Relaxed surfaces of LiFeCr4S8 (F-43m)

Miller indices refer to the conventional cell with roughly a = 10.0 Å. A slab's termination, or an adsorbate's site, needn't be the most stable one. Unless it was free, the lattice is the bulk crystal's, which may come from another functional.

A (100) slab (24 Cr, 6 Fe, 6 Li and 48 S atoms, net moment 42 μB), relaxed in r2SCAN with the first 30 atoms held:
84
Lattice="7.0632 0 0 0 14.1264 0 0 0 29.2633" pbc="T T F"
Li 3.532 3.532 12.134
Li 3.532 10.595 12.134
S 0 1.659 13.307
S 0 5.404 13.307
S 0 8.722 13.307
S 0 12.467 13.307
Cr 1.805 0 13.411
Cr 5.258 0 13.411
Cr 1.805 7.063 13.411
Cr 5.258 7.063 13.411
S 3.532 1.608 13.494
S 3.532 5.455 13.494
S 3.532 8.672 13.494
S 3.532 12.518 13.494
Fe 0 3.532 14.632
Fe 0 10.595 14.632
S 1.923 0 15.769
S 5.14 0 15.769
S 1.923 7.063 15.769
S 5.14 7.063 15.769
Cr 3.532 1.727 15.853
Cr 3.532 5.337 15.853
Cr 3.532 8.79 15.853
Cr 3.532 12.4 15.853
S 1.873 3.532 15.956
S 5.191 3.532 15.956
S 1.873 10.595 15.956
S 5.191 10.595 15.956
Li 0 0 17.129
Li 0 7.063 17.129
Li 0 0 7.375
S 3.532 1.915 8.305
S 3.532 5.159 8.322
S 3.532 8.967 8.321
S 3.532 12.211 8.305
S 0 2.001 8.461
S 0 5.142 8.49
S 0 8.985 8.49
S 0 12.126 8.461
Cr 1.786 3.579 8.603
Cr 5.277 3.579 8.603
Cr 1.786 10.547 8.603
Cr 5.277 10.547 8.603
Fe 3.532 0 9.553
Fe 3.532 7.063 9.581
S 1.659 0 10.946
S 5.404 0 10.946
Cr 0 1.786 10.879
S 1.584 3.537 10.862
S 5.479 3.537 10.862
Cr 0 5.289 10.865
Cr 0 8.838 10.864
S 1.584 10.59 10.862
S 5.479 10.59 10.862
Cr 0 12.341 10.879
S 1.664 7.064 10.963
S 5.399 7.064 10.963
S 3.532 1.866 18.311
S 3.532 5.167 18.288
S 3.532 8.929 18.329
S 3.532 12.26 18.309
S 0 1.945 18.409
Cr 1.747 3.524 18.404
Cr 5.316 3.524 18.404
S 0 5.118 18.409
S 0 9.022 18.393
Cr 1.749 10.606 18.393
Cr 5.314 10.606 18.393
S 0 12.188 18.416
Fe 3.532 7.001 19.643
Fe 3.532 0.004 19.71
Cr 0 8.829 20.648
Cr 0 1.795 20.672
Cr 0 5.296 20.672
Cr 0 12.421 20.678
S 1.586 3.555 20.781
S 5.477 3.555 20.781
S 1.584 10.607 20.803
S 5.48 10.607 20.803
S 1.608 0.014 20.944
S 5.455 0.014 20.944
S 1.657 7.117 20.945
S 5.407 7.117 20.945
Li 3.532 9.291 21.355

A (310) slab (28 Cr, 7 Fe, 7 Li and 56 S atoms, net moment 49 μB), relaxed in r2SCAN:
98
Lattice="9.9889 0 0 0 15.7938 0 0 0 25.4312" pbc="T T F"
S 5.891 5.001 7.03
S 6.776 13.709 6.961
S 1.919 4.578 7.085
Cr 3.763 5.202 7.864
S 3.904 7.429 7.86
S 8.628 7.209 8.03
Cr 6.278 7.142 8.129
S 3.689 15.023 8.117
Li 5.746 11.776 8.279
Cr 5.897 15.018 8.279
Fe 6.964 3.563 8.419
S 1.523 1.748 8.539
S 1.156 9.607 8.719
S 6.212 1.438 8.769
S 6.431 9.414 8.8
Cr 8.796 9.39 8.942
Cr 3.73 1.443 8.962
Cr 1.397 3.928 9.405
S 8.885 11.726 9.481
Li 0.2 0.131 9.575
S 3.776 3.769 9.595
S 8.899 3.987 9.562
Fe 2.481 7.996 9.559
S 3.64 11.877 9.651
Cr 1.254 11.728 9.758
S 1.223 6.215 10.324
Cr 8.772 6.325 10.264
S 6.395 6.459 10.3
S 1.319 14.009 10.43
Cr 3.672 14.134 10.387
S 6.171 14.241 10.384
S 8.655 8.551 11.045
S 3.872 0.672 11.132
Cr 6.298 8.691 11.122
Cr 6.314 0.768 11.195
S 3.861 8.742 11.241
Fe 7.646 12.575 11.154
S 8.691 0.82 11.279
Li 5.074 4.768 11.272
S 1.211 3.28 11.771
Cr 8.789 3.121 11.891
Cr 3.771 11.072 11.911
S 6.42 2.999 11.956
S 6.215 10.958 11.985
S 1.411 11.173 11.96
S 8.856 5.477 12.542
S 3.65 13.323 12.59
Fe 2.461 1.579 12.716
Cr 1.292 5.546 12.678
Li 0.007 9.476 12.716
S 3.65 5.629 12.841
Cr 1.292 13.406 12.754
S 8.856 13.476 12.889
S 6.215 7.994 13.446
Cr 8.789 0.038 13.541
S 6.42 0.16 13.475
S 1.411 7.78 13.471
Cr 3.771 7.88 13.52
S 1.211 15.673 13.661
S 8.691 2.339 14.152
Cr 6.314 2.39 14.236
S 3.861 10.211 14.19
Li 5.074 14.185 14.159
S 3.872 2.487 14.299
Fe 7.646 6.377 14.278
Cr 6.298 10.262 14.309
S 8.655 10.401 14.386
S 6.171 4.712 15.048
Cr 3.672 4.818 15.044
S 1.319 4.944 15.001
S 6.395 12.493 15.131
S 1.223 12.737 15.107
Cr 8.772 12.628 15.167
Cr 1.254 7.225 15.673
S 3.64 7.076 15.78
S 3.776 15.184 15.836
Li 0.2 3.028 15.857
Fe 2.481 10.957 15.873
S 8.899 14.965 15.869
S 8.885 7.227 15.95
Cr 1.397 15.025 16.026
Cr 3.73 1.716 16.47
Cr 8.796 9.562 16.489
S 6.431 9.539 16.631
S 6.212 1.721 16.662
S 1.156 9.346 16.713
S 1.523 1.41 16.892
Fe 6.964 15.39 17.012
Cr 5.897 3.935 17.152
Li 5.746 7.177 17.153
S 3.689 3.93 17.315
Cr 6.278 11.811 17.302
S 8.628 11.744 17.402
S 3.904 11.524 17.571
Cr 3.763 13.751 17.567
S 1.919 14.374 18.346
S 5.891 13.951 18.401
S 6.776 5.244 18.47

A (310) slab (28 Cr, 7 Fe, 7 Li and 56 S atoms, net moment 49 μB), relaxed in r2SCAN:
98
Lattice="9.9889 0 0 0 15.7938 0 0 0 25.4312" pbc="T T F"
S 6.001 5.02 7.001
S 6.766 13.684 6.976
S 1.765 4.696 7.164
Cr 3.775 5.216 7.697
S 3.929 7.454 7.849
Cr 6.292 7.124 8.136
S 8.649 7.206 8.058
S 3.685 15 8.121
Li 5.698 11.738 8.228
Cr 5.884 15.008 8.28
S 1.517 1.716 8.529
Fe 6.923 3.587 8.481
S 1.162 9.613 8.718
S 6.213 1.425 8.758
S 6.447 9.411 8.807
Cr 3.72 1.442 8.946
Cr 8.809 9.384 8.958
Cr 1.38 3.902 9.37
S 3.76 3.778 9.483
Fe 2.499 7.987 9.543
S 8.891 11.733 9.514
Li 0.185 0.118 9.56
S 8.892 3.987 9.588
S 3.644 11.876 9.658
Cr 1.262 11.724 9.769
S 1.23 6.202 10.335
Cr 8.782 6.316 10.28
S 6.401 6.45 10.31
S 1.328 14.008 10.429
Cr 3.675 14.133 10.392
S 6.185 14.249 10.386
S 3.871 0.681 11.123
S 8.663 8.547 11.057
Cr 6.306 8.68 11.116
Cr 6.317 0.78 11.194
Li 5.023 4.742 11.202
S 3.874 8.742 11.24
Fe 7.635 12.577 11.158
S 8.688 0.827 11.275
S 1.214 3.271 11.79
Cr 8.79 3.119 11.9
Cr 3.778 11.073 11.918
S 6.414 3.01 11.959
S 6.226 10.956 11.984
S 1.425 11.174 11.969
S 8.865 5.475 12.566
S 3.663 13.328 12.598
Fe 2.456 1.579 12.716
Cr 1.304 5.543 12.677
Li 0.021 9.476 12.716
S 3.663 5.625 12.834
Cr 1.304 13.409 12.754
S 8.865 13.477 12.865
S 6.226 7.996 13.447
Cr 8.79 0.04 13.532
S 6.414 0.149 13.472
S 1.425 7.778 13.463
Cr 3.778 7.88 13.514
S 1.214 15.681 13.641
S 8.688 2.332 14.156
Cr 6.317 2.379 14.237
S 3.874 10.211 14.191
Li 5.023 14.211 14.23
S 3.871 2.478 14.308
Fe 7.635 6.376 14.274
Cr 6.306 10.273 14.315
S 8.663 10.405 14.374
S 6.185 4.704 15.045
Cr 3.675 4.82 15.039
S 1.328 4.945 15.002
S 6.401 12.502 15.122
S 1.23 12.75 15.096
Cr 8.782 12.636 15.151
Cr 1.262 7.228 15.663
S 3.644 7.077 15.773
S 8.892 14.966 15.843
Li 0.185 3.041 15.871
S 8.891 7.22 15.917
Fe 2.499 10.966 15.889
S 3.76 15.175 15.948
Cr 1.38 15.051 16.062
Cr 3.72 1.717 16.485
Cr 8.809 9.569 16.474
S 6.447 9.542 16.624
S 6.213 1.733 16.673
S 1.162 9.34 16.713
S 1.517 1.443 16.902
Fe 6.923 15.366 16.95
Cr 5.884 3.945 17.152
Li 5.698 7.215 17.203
S 3.685 3.952 17.31
Cr 6.292 11.829 17.295
S 8.649 11.746 17.374
S 3.929 11.499 17.582
Cr 3.775 13.737 17.734
S 1.765 14.256 18.267
S 6.001 13.933 18.43
S 6.766 5.268 18.455

A (100) slab (12 Cr, 3 Fe, 3 Li and 24 S atoms, net moment 21 μB), relaxed in r2SCAN with the first 14 atoms held:
42
Lattice="7.0632 0 0 0 7.0632 0 0 0 28.0903" pbc="T T F"
Li 3.532 3.532 12.134
S 1.659 0 13.307
S 5.404 0 13.307
Cr 0 1.805 13.411
Cr 0 5.258 13.411
S 1.608 3.532 13.494
S 5.455 3.532 13.494
Fe 3.532 0 14.632
S 0 1.923 15.769
S 0 5.14 15.769
Cr 1.727 3.532 15.853
Cr 5.337 3.532 15.853
S 3.532 1.873 15.956
S 3.532 5.191 15.956
Li 0 0 7.38
S 1.908 3.532 8.291
S 5.155 3.532 8.291
S 1.984 0 8.447
S 5.079 0 8.447
Cr 3.532 1.809 8.595
Cr 3.532 5.254 8.595
Fe 0 3.532 9.583
Cr 1.778 0 10.891
Cr 5.285 0 10.891
S 3.532 1.585 10.855
S 0 1.66 10.937
S 0 5.403 10.937
S 3.532 5.478 10.855
Li 0 0 17.116
S 1.868 3.532 18.296
S 5.195 3.532 18.296
S 1.949 0 18.384
S 5.114 0 18.384
Cr 3.532 1.753 18.408
Cr 3.532 5.31 18.408
Fe 0 3.532 19.705
Cr 1.755 0 20.637
Cr 5.309 0 20.637
S 3.532 1.576 20.766
S 3.532 5.487 20.766
S 0 1.611 20.922
S 0 5.452 20.922

A (311) slab (16 Cr, 4 Fe, 4 Li and 32 S atoms, net moment 28 μB), relaxed in r2SCAN with the first 20 atoms held:
56
Lattice="7.0632 0 0 -3.5316 11.713 0 0 0 27.0609" pbc="T T F"
Cr 3.532 1.018 11.624
S 1.873 2.694 12.3
S 5.191 2.694 12.3
S 0 8.708 12.335
S 3.532 8.583 12.483
Li 0 6.389 12.745
Cr -1.727 10.128 13.097
Cr 1.727 10.128 13.097
Cr 3.532 4.283 13.164
Fe 0 2.13 13.498
S 0 11.618 13.707
S 3.532 11.584 13.897
S 1.923 5.809 13.975
S 5.14 5.809 13.975
Cr 3.532 7.406 14.636
S 3.532 3.384 15.347
S -1.873 9.083 15.312
S 1.873 9.083 15.312
S 0 3.259 15.494
Li 3.532 1.065 15.757
Cr 0 3.562 7.458
S 1.674 4.897 7.957
S 5.389 4.897 7.957
Cr 0 6.385 8.867
S 0 2.287 9.276
S -1.634 8.046 9.273
S 1.634 8.046 9.273
S 3.532 2.216 9.505
Li 3.532 11.636 9.703
Cr 1.794 3.72 10.126
Cr 5.269 3.72 10.126
Cr 0 9.495 10.237
Fe 3.532 7.49 10.445
S 0 5.168 10.781
S 3.532 5.199 10.885
S -1.597 11.11 10.911
S 1.597 11.11 10.911
Cr 3.532 10.659 16.138
Cr 1.775 4.819 16.152
Cr 5.288 4.819 16.152
Fe 0 8.523 16.576
S 3.532 6.302 16.738
S 0 6.302 16.834
S 1.598 0.547 16.936
S 5.465 0.547 16.936
Cr 0 2.172 17.704
S 1.704 3.73 18.309
S 5.359 3.73 18.309
Fe 3.532 2.446 18.353
S 3.532 9.782 18.401
S 0 9.668 18.551
Li 3.532 7.473 18.716
Cr -1.758 11.277 18.98
Cr 1.758 11.277 18.98
S 0 0.937 19.762
S 3.532 0.85 19.937

A (210) slab (20 Cr, 5 Fe, 5 Li and 40 S atoms, net moment 35 μB), relaxed in r2SCAN with the first 29 atoms held:
70
Lattice="9.9889 0 0 -4.9944 11.1679 0 0 0 26.7674" pbc="T T F"
Fe 2.497 1.117 11.15
S -1.173 4.992 11.607
Cr 1.276 5.038 11.746
S -3.821 10.508 11.742
Cr 3.718 10.647 11.696
S 1.36 10.759 11.659
S 3.635 5.075 11.858
Li 0 8.934 12.267
S 8.629 1.625 12.676
Cr 6.271 1.663 12.788
Cr 3.718 7.222 12.838
S 6.167 7.361 12.792
S 3.821 1.709 12.927
S 1.36 7.11 12.875
Fe -2.497 5.584 13.384
S 3.821 9.459 13.841
Cr 3.718 3.946 13.93
S 1.36 4.058 13.892
S 6.167 3.807 13.976
Cr -3.718 9.505 13.979
S -1.36 9.542 14.091
Li 0 2.234 14.501
S 3.635 6.093 14.91
S 6.167 0.66 15.025
Cr 1.276 6.13 15.022
S 1.36 0.409 15.109
Cr 3.718 0.521 15.071
S -1.173 6.176 15.16
Fe 2.497 10.051 15.617
S 3.919 7.534 7.222
S -1.451 7.401 7.408
Cr 6.177 7.5 7.597
Li 4.048 9.946 7.977
S 1.159 9.672 8.298
S -3.584 9.553 8.504
Cr -1.21 9.507 8.572
Fe 2.409 7.818 8.899
S 3.867 0.568 9.359
S 8.622 0.632 9.547
S 1.098 6.078 9.498
S 6.378 6.286 9.494
Cr 6.237 0.499 9.606
Cr -1.215 6.37 9.554
Li 4.912 4.44 10.006
S -1.41 8.397 10.548
S 6.395 2.664 10.563
S 1.144 2.852 10.612
Cr 6.222 8.407 10.641
Cr -1.2 2.699 10.704
S 3.796 8.433 10.696
S 3.804 2.738 16.036
Cr 6.219 2.754 16.148
S 1.14 8.309 16.147
Cr -1.211 8.5 16.075
S 8.57 2.761 16.208
S -3.608 8.516 16.19
Li 4.892 6.718 16.84
Cr -1.201 4.783 17.208
S 6.398 4.894 17.236
S 1.116 5.038 17.218
S -1.362 10.556 17.181
Cr -3.738 10.702 17.18
S 3.85 10.603 17.38
Fe 2.472 3.303 17.909
S 6.355 1.638 18.247
Cr 8.736 1.672 18.196
S 1.116 1.503 18.465
Cr 6.126 3.69 19.139
S -1.479 3.776 19.339
S 3.925 3.934 19.497
